Relaxed surfaces of Ni2Te4Br (Cmcm)

Miller indices refer to the conventional cell with roughly a = 3.8 Å, b = 12.3 Å, c = 15.1 Å. A slab's termination, or an adsorbate's site, needn't be the most stable one. Unless it was free, the lattice is the bulk crystal's, which may come from another functional.

A (010) slab (4 Br, 8 Ni and 16 Te atoms, net moment 3.7 μB), relaxed in r2SCAN+rVV10:
28
Lattice="3.7673 0 0 0 14.8335 0 0 0 24.3653" pbc="T T F"
Te 0 9.74 7.1
Te 0 12.51 7.1
Te 1.884 0.694 7.781
Te 1.884 6.723 7.781
Br 0 3.708 7.92
Ni 1.884 9.058 8.767
Ni 1.884 13.192 8.767
Ni 0 1.64 9.248
Ni 0 5.776 9.248
Br 1.884 11.125 10.045
Te 0 8.117 10.262
Te 0 14.133 10.262
Te 1.884 2.314 10.893
Te 1.884 5.103 10.893
Te 1.884 9.73 13.472
Te 1.884 12.52 13.472
Te 0 0.7 14.103
Te 0 6.717 14.103
Br 1.884 3.708 14.32
Ni 0 9.057 15.118
Ni 0 13.193 15.118
Ni 1.884 1.641 15.598
Ni 1.884 5.776 15.598
Br 0 11.125 16.445
Te 1.884 8.111 16.584
Te 1.884 14.139 16.584
Te 0 2.323 17.265
Te 0 5.093 17.265

A (041) slab (8 Br, 16 Ni and 32 Te atoms, net moment 5.5 μB), relaxed in r2SCAN+rVV10 with the first 29 atoms held:
56
Lattice="3.7673 0 0 1.8836 30.3338 0 0 0 29.2065" pbc="T T F"
Te 3.767 9.603 11.479
Te 3.767 23.197 11.789
Ni 3.767 12.102 11.974
Br 1.884 6.708 12.309
Te 1.884 17.377 12.373
Te 3.767 20.455 12.373
Te 1.884 0.647 12.732
Te 3.767 3.726 12.732
Br 3.767 14.395 12.797
Ni 1.884 9.001 13.131
Te 3.767 28.24 13.317
Te 1.884 11.5 13.626
Ni 1.884 4.949 13.995
Ni 3.767 1.646 14.204
Te 1.884 25.429 14.572
Te 3.767 8.689 14.882
Ni 1.884 27.928 15.067
Br 3.767 22.534 15.402
Te 1.884 2.869 15.466
Te 3.767 5.948 15.466
Te 3.767 16.474 15.825
Te 1.884 19.553 15.825
Br 1.884 30.222 15.89
Ni 3.767 24.827 16.224
Te 3.767 13.733 16.41
Te 3.767 27.327 16.719
Ni 3.767 20.776 17.088
Ni 1.884 17.473 17.297
Te 1.884 10.922 17.666
Te 3.767 24.31 8.529
Te 1.884 28.248 8.832
Br 1.884 21.215 9.184
Ni 3.767 26.681 9.331
Te 1.884 15.134 9.625
Te 3.767 18.23 9.666
Ni 1.884 23.535 10.087
Te 1.884 12.422 10.204
Te 1.884 26.019 10.79
Ni 1.884 19.466 10.9
Ni 3.767 16.148 11.111
Te 1.884 24.507 17.992
Ni 1.884 13.426 18.159
Te 3.767 2.408 18.481
Br 3.767 8.061 18.503
Te 3.767 18.694 18.538
Te 1.884 21.799 18.571
Te 1.884 5.184 18.862
Br 1.884 15.721 19.025
Ni 3.767 10.334 19.335
Te 3.767 12.819 19.79
Ni 1.884 3.07 20.094
Ni 3.767 6.32 20.187
Te 1.884 10.01 21.098
Br 1.884 1.095 21.354
Te 3.767 4.115 21.467
Te 1.884 7.281 21.683
